Relaxed structures: Cmcm HfTe5(010) on P6/mmm SrAg5(10-10)

3 cells of HfTe5(010) on 6 of SrAg5(10-10), with [100] along [1-210]; the film is strained by −0.5% and −4.9% in the plane and +1.5% along its normal. The learned potential PET-MAD placed the film on the substrate, for up to three pairs of terminations. DFT then relaxed up to 6 Å on each side of the interface, with the rest of the substrate held and the rest of the film rigid, and the same atoms of each slab alone.

The interface (90 Ag, 12 Hf, 18 Sr and 60 Te atoms), relaxed in r2SCAN+rVV10:
180
Lattice="0 11.3937 0 -13.6442 0 0 0 0 40.96" pbc="T T F"
Ag -9.101 0.001 6.751
Ag -4.553 0.001 6.751
Ag -0.005 0.001 6.751
Ag -9.101 5.698 6.751
Ag -4.553 5.698 6.751
Ag -0.005 5.698 6.751
Ag -11.374 1.386 7.486
Ag -6.825 1.386 7.486
Ag -2.277 1.386 7.486
Ag -11.374 4.315 7.487
Ag -6.826 4.315 7.487
Ag -2.278 4.315 7.487
Ag -11.374 7.083 7.486
Ag -6.825 7.083 7.486
Ag -2.277 7.083 7.486
Ag -11.374 10.012 7.487
Ag -6.826 10.012 7.487
Ag -2.278 10.012 7.487
Ag -9.1 2.851 8.102
Ag -4.552 2.851 8.102
Ag -0.004 2.851 8.102
Ag -9.1 8.548 8.102
Ag -4.552 8.548 8.102
Ag -0.004 8.548 8.102
Sr -9.099 0.001 9.869
Sr -4.551 0.001 9.869
Sr -0.003 0.001 9.869
Ag -11.371 2.85 9.866
Ag -6.823 2.85 9.866
Ag -2.275 2.85 9.866
Sr -9.099 5.698 9.869
Sr -4.551 5.698 9.869
Sr -0.003 5.698 9.869
Ag -11.371 8.546 9.866
Ag -6.823 8.546 9.866
Ag -2.275 8.546 9.866
Ag -9.096 2.848 11.488
Ag -4.548 2.848 11.488
Ag 0 2.848 11.488
Ag -9.096 8.545 11.488
Ag -4.548 8.545 11.488
Ag 0 8.545 11.488
Ag -11.37 1.424 12.31
Ag -6.822 1.424 12.31
Ag -2.274 1.424 12.31
Ag -11.37 4.273 12.31
Ag -6.822 4.273 12.31
Ag -2.274 4.273 12.31
Ag -11.37 7.121 12.31
Ag -6.822 7.121 12.31
Ag -2.274 7.121 12.31
Ag -11.37 9.97 12.31
Ag -6.822 9.97 12.31
Ag -2.274 9.97 12.31
Ag -9.096 0 13.133
Ag -4.548 0 13.133
Ag 0 0 13.133
Ag -9.096 5.697 13.133
Ag -4.548 5.697 13.133
Ag 0 5.697 13.133
Ag -11.37 0 14.777
Ag -6.822 0 14.777
Ag -2.274 0 14.777
Sr -9.096 2.848 14.777
Sr -4.548 2.848 14.777
Sr 0 2.848 14.777
Ag -11.37 5.697 14.777
Ag -6.822 5.697 14.777
Ag -2.274 5.697 14.777
Sr -9.096 8.545 14.777
Sr -4.548 8.545 14.777
Sr 0 8.545 14.777
Ag -9.096 0.039 16.316
Ag -9.095 5.661 16.308
Ag -4.502 0.041 16.52
Ag -0.041 0.044 16.513
Ag -4.504 5.655 16.516
Ag -0.041 5.657 16.517
Ag -11.428 7.114 17.122
Ag -6.758 7.116 17.119
Ag -11.431 9.98 17.124
Ag -6.76 9.978 17.12
Ag -11.4 1.428 17.241
Ag -6.788 1.428 17.237
Ag -11.398 4.27 17.234
Ag -6.79 4.269 17.233
Ag -2.274 7.096 17.316
Ag -2.267 9.998 17.321
Ag -2.27 1.409 17.446
Ag -2.272 4.291 17.445
Ag -9.095 8.549 17.74
Ag -9.094 2.845 17.875
Ag -0.077 8.539 18.093
Ag -4.465 8.552 18.09
Ag -4.545 2.849 18.191
Ag -13.641 2.852 18.192
Sr -9.085 5.964 19.387
Ag -11.416 8.545 19.406
Ag -6.772 8.545 19.403
Sr -9.084 11.125 19.401
Ag -11.249 2.862 19.645
Ag -6.938 2.859 19.642
Ag -2.27 8.542 19.803
Ag -2.27 2.85 19.866
Sr -13.626 0.018 20.216
Sr -4.532 0.013 20.225
Sr -13.635 5.681 20.223
Sr -4.529 5.688 20.216
Te -7.346 0.949 21.697
Te -10.812 0.952 21.699
Te -10.812 4.78 21.7
Te -7.344 4.784 21.695
Te -10.588 8.566 21.863
Te -7.555 8.567 21.875
Te -2.263 2.872 22.815
Te -2.257 6.683 22.827
Te -2.236 10.456 22.833
Hf -9.076 2.869 23.127
Hf -9.076 6.558 23.326
Hf -9.079 10.574 23.33
Te -13.389 8.567 23.62
Te -4.753 8.575 23.605
Te -13.475 0.986 23.691
Te -4.672 0.974 23.683
Te -13.479 4.766 23.69
Te -4.678 4.767 23.689
Te -11.533 2.876 24.897
Te -6.612 2.867 24.887
Te -6.594 6.647 24.95
Te -11.556 6.644 24.954
Te -11.561 10.495 24.952
Te -6.595 10.491 24.953
Hf -2.254 0.968 25.217
Hf -2.255 4.777 25.217
Hf -2.253 8.569 25.164
Te -9.079 1.045 25.522
Te -9.061 4.698 25.521
Te -9.086 8.567 25.52
Te -3.643 2.868 26.869
Te -0.874 2.877 26.879
Te -3.643 6.666 26.869
Te -0.874 6.675 26.879
Te -3.643 10.464 26.869
Te -0.874 10.473 26.879
Te -10.463 2.861 29.075
Te -7.692 2.878 29.071
Te -10.463 6.659 29.075
Te -7.692 6.676 29.071
Te -10.463 10.457 29.075
Te -7.692 10.474 29.071
Te -2.271 0.976 30.279
Te -2.271 4.774 30.279
Te -2.271 8.572 30.279
Hf -9.076 0.971 30.813
Hf -9.076 4.769 30.813
Hf -9.076 8.567 30.813
Te -13.364 2.876 30.999
Te -4.778 2.882 31.003
Te -13.364 6.674 30.999
Te -4.778 6.68 31.003
Te -13.364 10.472 30.999
Te -4.778 10.478 31.003
Te -11.618 0.979 32.304
Te -6.527 0.98 32.297
Te -11.618 4.777 32.304
Te -6.527 4.778 32.297
Te -11.618 8.575 32.304
Te -6.527 8.575 32.297
Hf -2.25 2.876 32.524
Hf -2.25 6.674 32.524
Hf -2.25 10.472 32.524
Te -9.091 2.867 33.066
Te -9.091 6.665 33.066
Te -9.091 10.463 33.066
Te -3.64 0.979 34.258
Te -0.873 0.977 34.267
Te -3.64 4.777 34.258
Te -0.873 4.775 34.267
Te -3.64 8.575 34.258
Te -0.873 8.573 34.267

The strained slab of Cmcm HfTe5(010) alone (12 Hf and 60 Te atoms), relaxed in r2SCAN+rVV10:
72
Lattice="0 11.3937 0 -13.6442 0 0 0 0 25.6" pbc="T T F"
Te -10.468 0.975 6.476
Te -7.702 0.974 6.488
Te -10.448 4.778 6.496
Te -7.683 4.775 6.475
Te -10.453 8.569 6.494
Te -7.69 8.57 6.48
Te -2.184 2.883 7.72
Te -2.434 6.68 7.707
Te -2.095 10.455 7.713
Hf -9.073 2.874 8.192
Hf -9.057 6.672 8.207
Hf -9.078 10.47 8.198
Te -4.772 0.968 8.44
Te -4.754 4.758 8.438
Te -13.385 8.563 8.449
Te -4.746 8.583 8.434
Te -13.371 0.984 8.453
Te -13.37 4.791 8.456
Te -11.575 2.884 9.742
Te -6.559 2.868 9.73
Te -11.594 6.666 9.744
Te -6.536 6.681 9.725
Te -11.585 10.457 9.738
Te -6.546 10.484 9.726
Hf -2.241 0.976 9.975
Hf -2.251 4.774 9.98
Hf -2.249 8.571 9.984
Te -9.259 0.982 10.461
Te -8.915 4.757 10.457
Te -9.006 8.579 10.452
Te -3.637 2.87 11.691
Te -0.868 2.879 11.701
Te -3.637 6.668 11.691
Te -0.868 6.677 11.701
Te -3.637 10.466 11.691
Te -0.868 10.475 11.701
Te -10.456 2.863 13.897
Te -7.686 2.88 13.894
Te -10.456 6.661 13.897
Te -7.686 6.678 13.894
Te -10.456 10.459 13.897
Te -7.686 10.476 13.894
Te -2.264 0.978 15.101
Te -2.264 4.776 15.101
Te -2.264 8.573 15.101
Hf -9.069 0.973 15.636
Hf -9.069 4.771 15.636
Hf -9.069 8.569 15.636
Te -13.357 2.878 15.821
Te -4.771 2.884 15.826
Te -13.357 6.676 15.821
Te -4.771 6.682 15.826
Te -13.357 10.474 15.821
Te -4.771 10.48 15.826
Te -11.611 0.981 17.126
Te -6.521 0.982 17.119
Te -11.611 4.779 17.126
Te -6.521 4.779 17.119
Te -11.611 8.576 17.126
Te -6.521 8.577 17.119
Hf -2.244 2.878 17.347
Hf -2.244 6.676 17.347
Hf -2.244 10.474 17.347
Te -9.084 2.869 17.888
Te -9.084 6.667 17.888
Te -9.084 10.465 17.888
Te -3.634 0.981 19.08
Te -0.867 0.979 19.089
Te -3.634 4.779 19.08
Te -0.867 4.777 19.089
Te -3.634 8.577 19.08
Te -0.867 8.575 19.089

The interface (90 Ag, 12 Hf, 18 Sr and 60 Te atoms), relaxed in r2SCAN+rVV10:
180
Lattice="0 11.3937 0 -13.6442 0 0 0 0 40.32" pbc="T T F"
Ag -11.375 0.001 6.62
Ag -6.827 0.001 6.62
Ag -2.279 0.001 6.62
Ag -11.375 5.698 6.62
Ag -6.827 5.698 6.62
Ag -2.279 5.698 6.62
Sr -9.096 2.85 6.68
Sr -4.548 2.85 6.68
Sr 0 2.85 6.68
Sr -9.096 8.547 6.68
Sr -4.548 8.547 6.68
Sr 0 8.547 6.68
Ag -9.102 0.003 8.252
Ag -4.554 0.003 8.252
Ag -0.006 0.003 8.252
Ag -9.102 5.7 8.252
Ag -4.554 5.7 8.252
Ag -0.006 5.7 8.252
Ag -11.372 1.429 9.044
Ag -6.824 1.429 9.044
Ag -2.276 1.429 9.044
Ag -11.371 4.263 9.043
Ag -6.823 4.263 9.043
Ag -2.275 4.263 9.043
Ag -11.372 7.126 9.044
Ag -6.824 7.126 9.044
Ag -2.276 7.126 9.044
Ag -11.371 9.96 9.043
Ag -6.823 9.96 9.043
Ag -2.275 9.96 9.043
Ag -9.098 2.848 9.889
Ag -4.55 2.848 9.889
Ag -0.002 2.848 9.889
Ag -9.098 8.545 9.889
Ag -4.55 8.545 9.889
Ag -0.002 8.545 9.889
Sr -9.096 0 11.506
Sr -4.548 0 11.506
Sr 0 0 11.506
Ag -11.37 2.848 11.506
Ag -6.822 2.848 11.506
Ag -2.274 2.848 11.506
Sr -9.096 5.697 11.506
Sr -4.548 5.697 11.506
Sr 0 5.697 11.506
Ag -11.37 8.545 11.506
Ag -6.822 8.545 11.506
Ag -2.274 8.545 11.506
Ag -9.096 2.848 13.15
Ag -4.548 2.848 13.15
Ag 0 2.848 13.15
Ag -9.096 8.545 13.15
Ag -4.548 8.545 13.15
Ag 0 8.545 13.15
Ag -11.37 1.424 13.973
Ag -6.822 1.424 13.973
Ag -2.274 1.424 13.973
Ag -11.37 4.273 13.973
Ag -6.822 4.273 13.973
Ag -2.274 4.273 13.973
Ag -11.37 7.121 13.973
Ag -6.822 7.121 13.973
Ag -2.274 7.121 13.973
Ag -11.37 9.97 13.973
Ag -6.822 9.97 13.973
Ag -2.274 9.97 13.973
Ag -9.096 0 14.795
Ag -4.548 0 14.795
Ag 0 0 14.795
Ag -9.096 5.697 14.795
Ag -4.548 5.697 14.795
Ag 0 5.697 14.795
Sr -9.09 2.84 16.324
Sr -9.102 8.555 16.317
Ag -6.785 0.01 16.412
Ag -11.406 5.695 16.393
Ag -6.788 5.688 16.395
Ag -11.405 11.39 16.406
Sr -4.529 2.853 16.522
Sr -0.021 2.852 16.499
Ag -2.279 5.704 16.471
Sr -4.52 8.543 16.494
Sr -0.039 8.545 16.525
Ag -2.277 11.384 16.455
Ag -9.101 5.704 18.044
Ag -9.094 11.391 18.02
Ag -0.038 0.011 18.203
Ag -4.476 5.716 18.247
Ag -0.07 5.693 18.224
Ag -4.515 11.381 18.208
Ag -11.409 1.482 18.715
Ag -11.454 4.239 18.732
Ag -6.723 4.238 18.746
Ag -6.758 7.148 18.731
Ag -11.473 7.162 18.736
Ag -11.418 9.932 18.749
Ag -6.786 9.916 18.725
Ag -6.773 1.469 18.765
Ag -2.285 1.459 18.897
Ag -2.28 4.215 18.936
Ag -2.269 9.947 18.937
Ag -2.249 7.184 18.962
Ag -9.081 2.976 19.423
Ag -9.118 8.422 19.407
Ag -0.018 2.828 19.817
Ag -4.54 8.534 19.788
Ag -4.522 2.839 19.888
Ag -0.019 8.58 19.921
Te -10.557 5.563 21.331
Te -7.652 5.535 21.369
Te -10.621 1.696 21.455
Te -7.585 1.726 21.544
Te -10.696 9.366 21.53
Te -7.5 9.377 21.462
Te -2.063 3.683 22.378
Te -2.572 7.404 22.386
Te -2.402 11.264 22.393
Te -13.607 9.35 22.94
Hf -9.082 7.479 23.032
Te -4.73 1.79 23.094
Hf -9.157 3.647 23.062
Hf -9.099 11.215 23.063
Te -13.412 1.692 23.21
Te -4.826 5.441 23.194
Te -13.404 5.682 23.176
Te -4.829 9.371 23.316
Te -11.716 3.681 24.48
Te -6.563 7.394 24.547
Te -11.573 7.475 24.599
Te -11.628 11.159 24.55
Te -6.586 11.348 24.577
Hf -2.273 1.757 24.711
Te -6.728 3.668 24.692
Hf -2.285 5.552 24.711
Hf -2.303 9.344 24.715
Te -9.356 1.731 25.288
Te -9.212 5.575 25.26
Te -8.896 9.346 25.305
Te -3.671 3.648 26.41
Te -0.902 3.657 26.42
Te -3.671 7.446 26.41
Te -0.902 7.455 26.42
Te -3.671 11.244 26.41
Te -0.902 11.253 26.42
Te -10.491 3.641 28.616
Te -7.72 3.658 28.613
Te -10.491 7.439 28.616
Te -7.72 7.456 28.613
Te -10.491 11.237 28.616
Te -7.72 11.254 28.613
Te -2.298 1.756 29.82
Te -2.298 5.554 29.82
Te -2.298 9.352 29.82
Hf -9.104 1.751 30.354
Hf -9.104 5.549 30.354
Hf -9.104 9.347 30.354
Te -13.392 3.656 30.54
Te -4.806 3.662 30.545
Te -13.392 7.454 30.54
Te -4.806 7.46 30.545
Te -13.392 11.252 30.54
Te -4.806 11.258 30.545
Te -11.646 1.759 31.845
Te -6.555 1.76 31.838
Te -11.646 5.557 31.845
Te -6.555 5.558 31.838
Te -11.646 9.355 31.845
Te -6.555 9.355 31.838
Hf -2.278 3.656 32.065
Hf -2.278 7.454 32.065
Hf -2.278 11.252 32.065
Te -9.119 3.647 32.607
Te -9.119 7.445 32.607
Te -9.119 11.243 32.607
Te -3.668 1.759 33.799
Te -0.901 1.758 33.808
Te -3.668 5.557 33.799
Te -0.901 5.555 33.808
Te -3.668 9.355 33.799
Te -0.901 9.353 33.808
